Relaxed surfaces of ZrTe2O6 (P41212)

Miller indices refer to the conventional cell with roughly a = 5.3 Å, c = 20.0 Å. A slab's termination, or an adsorbate's site, needn't be the most stable one. Unless it was free, the lattice is the bulk crystal's, which may come from another functional.

A (001) slab with H2O added as an adsorbate (2 H, 49 O, 16 Te and 8 Zr atoms), relaxed in r2SCAN with the first 18 atoms held:
75
Lattice="5.333 5.333 0 -5.333 5.333 0 0 0 37.1778" pbc="T T F"
Te -1.151 2.054 7.783
Te -1.153 7.387 7.783
O 0.468 1.18 8.189
O 0.466 6.512 8.185
O -0.847 3.806 8.331
O -0.844 9.139 8.331
O -1.868 6.607 9.313
O 3.465 6.606 9.311
Zr -0.166 5.188 9.756
Zr 5.166 5.188 9.757
O -3.944 4.023 10.197
O 1.39 4.024 10.193
O -1.42 4.331 11.15
O 3.912 4.33 11.15
O 0.319 1.089 11.422
Te -2.813 3.068 11.359
Te 2.518 3.068 11.358
O 0.323 6.423 11.421
O -3.413 3.763 13.021
O 1.921 3.763 13.022
Te -0.244 0.461 13.108
Te -0.246 5.798 13.106
O -1.548 1.803 13.377
O -1.547 7.144 13.366
O 1.01 1.296 14.215
O 1.004 6.632 14.217
Zr 2.461 2.647 14.767
Zr 2.457 7.983 14.767
O -1.618 4.139 15.397
O 3.708 4.146 15.41
O -2.036 6.703 16.216
O 3.272 6.707 16.23
O 1.237 3.164 16.466
Te -0.75 5.359 16.535
Te 4.569 5.371 16.547
O 1.232 8.52 16.462
Te 1.922 2.636 18.14
Te 1.902 7.975 18.136
O -1.429 4.819 18.208
O 3.904 4.835 18.226
O 0.611 6.629 18.443
O 0.638 1.292 18.471
O 1.056 3.859 19.272
O 1.033 9.186 19.286
Zr -0.205 5.348 19.901
Zr 5.132 5.363 19.924
O -1.658 6.69 20.458
O 3.681 6.726 20.456
O -4.209 6.203 21.33
O 1.124 6.192 21.285
Te -2.892 7.535 21.582
Te 2.414 7.544 21.556
O -0.736 4.231 21.652
O -0.756 9.605 21.678
O 2.953 6.92 23.247
Te -0.103 4.888 23.312
O -2.298 6.901 23.262
Te -0.172 10.316 23.342
O 1.257 3.586 23.494
O 1.244 9.075 23.535
O -1.238 3.946 24.475
O -1.288 9.333 24.5
Zr 2.528 2.775 24.928
Zr 2.473 8.191 24.903
O 0.869 1.351 25.423
O 0.79 6.811 25.405
O 1.72 4.229 26.272
O -3.392 4.215 26.355
O 3.16 6.809 26.456
O -2.152 6.89 26.543
Te 1.523 5.981 26.895
Te -3.737 5.948 26.982
H 0.322 3.293 27.217
H -0.874 2.356 27.454
O -0.089 2.733 27.894

A (001) slab with H2O added as an adsorbate (2 H, 49 O, 16 Te and 8 Zr atoms), relaxed in r2SCAN with the first 18 atoms held:
75
Lattice="5.333 5.333 0 -5.333 5.333 0 0 0 37.1778" pbc="T T F"
Te -1.151 2.054 7.783
Te -1.153 7.387 7.783
O 0.468 1.18 8.189
O 0.466 6.512 8.185
O -0.847 3.806 8.331
O -0.844 9.139 8.331
O -1.868 6.607 9.313
O 3.465 6.606 9.311
Zr -0.166 5.188 9.756
Zr 5.166 5.188 9.757
O -3.944 4.023 10.197
O 1.39 4.024 10.193
O -1.42 4.331 11.15
O 3.912 4.33 11.15
O 0.319 1.089 11.422
Te -2.813 3.068 11.359
Te 2.518 3.068 11.358
O 0.323 6.423 11.421
O -3.412 3.76 13.022
O 1.922 3.765 13.022
Te -0.243 0.459 13.108
Te -0.247 5.798 13.105
O -1.551 1.796 13.379
O -1.547 7.145 13.363
O 1.011 1.296 14.211
O 1 6.633 14.221
Zr 2.462 2.647 14.764
Zr 2.458 7.979 14.771
O -1.612 4.139 15.382
O 3.705 4.144 15.42
O -2.037 6.7 16.209
O 3.274 6.708 16.236
O 1.231 3.154 16.459
Te -0.75 5.356 16.526
O 1.243 8.528 16.471
Te 4.571 5.37 16.552
Te 1.92 2.635 18.133
Te 1.904 7.976 18.146
O -1.436 4.813 18.195
O 3.911 4.836 18.234
O 0.607 6.637 18.443
O 0.638 1.291 18.477
O 1.051 3.865 19.252
O 1.041 9.187 19.302
Zr -0.218 5.346 19.887
Zr 5.14 5.365 19.934
O -1.665 6.686 20.442
O 3.668 6.697 20.48
O -4.218 6.229 21.333
O 1.112 6.168 21.296
O -0.76 4.215 21.615
Te 2.406 7.517 21.586
Te -2.892 7.56 21.557
O -0.726 9.596 21.708
O -2.294 6.933 23.235
Te -0.11 4.871 23.27
O 2.947 6.894 23.277
O 1.271 3.589 23.416
Te -0.145 10.325 23.359
O 1.29 9.114 23.576
O -1.21 3.897 24.44
O -1.241 9.355 24.562
Zr 2.512 2.779 24.904
Zr -2.833 2.858 24.941
O 0.741 6.86 25.308
O 0.872 1.408 25.49
O 1.691 4.249 26.188
O -3.299 4.242 26.389
O -2.069 6.879 26.406
H -0.619 9.717 26.438
O 3.005 6.795 26.54
Te 1.323 5.956 26.818
H 4.17 5.713 26.972
Te -3.659 5.968 27
O 4.789 4.973 27.209

A (001) slab (48 O, 16 Te and 8 Zr atoms), relaxed in r2SCAN with the first 18 atoms held:
72
Lattice="5.333 5.333 0 -5.333 5.333 0 0 0 37.1778" pbc="T T F"
Te -1.151 2.054 7.783
Te -1.153 7.387 7.783
O 0.468 1.18 8.189
O 0.466 6.512 8.185
O -0.847 3.806 8.331
O -0.844 9.139 8.331
O -1.868 6.607 9.313
O 3.465 6.606 9.311
Zr -0.166 5.188 9.756
Zr 5.166 5.188 9.757
O -3.944 4.023 10.197
O 1.39 4.024 10.193
O -1.42 4.331 11.15
O 3.912 4.33 11.15
O 0.319 1.089 11.422
Te -2.813 3.068 11.359
Te 2.518 3.068 11.358
O 0.323 6.423 11.421
O -3.411 3.763 13.022
O 1.92 3.764 13.021
Te -0.245 0.462 13.107
Te -0.245 5.797 13.106
O -1.549 1.803 13.373
O -1.549 7.14 13.369
O 1.007 1.299 14.215
O 1.005 6.633 14.216
Zr 2.46 2.648 14.766
Zr 2.46 7.98 14.768
O -1.62 4.142 15.402
O 3.712 4.143 15.401
O -2.046 6.705 16.22
O 3.284 6.705 16.224
O 1.237 3.176 16.464
Te -0.755 5.364 16.54
Te 4.577 5.364 16.54
O 1.236 8.509 16.465
Te 1.91 2.638 18.139
Te 1.911 7.971 18.139
O -1.43 4.827 18.215
O 3.903 4.825 18.215
O 0.618 1.297 18.455
O 0.619 6.631 18.457
O 1.046 3.859 19.277
O 1.047 9.193 19.279
Zr -0.207 5.354 19.912
Zr 5.127 5.354 19.911
O -1.659 6.702 20.466
O 3.674 6.704 20.462
O -4.215 6.2 21.306
O 1.12 6.193 21.307
Te -2.909 7.54 21.573
Te 2.422 7.536 21.572
O -0.748 4.237 21.657
O -0.746 9.574 21.657
Te -0.149 4.93 23.32
O -2.345 6.911 23.259
O 2.99 6.911 23.258
Te -0.148 10.268 23.321
O 1.241 3.663 23.528
O 1.241 9.001 23.532
O -1.28 3.981 24.485
O -1.283 9.316 24.482
Zr 2.497 2.812 24.923
Zr 2.497 8.146 24.922
O 0.794 1.396 25.37
O 0.797 6.731 25.366
O -3.514 4.195 26.348
O 1.817 4.197 26.345
O -2.203 6.822 26.494
O 3.132 6.822 26.494
Te -3.821 5.947 26.897
Te 1.512 5.948 26.895
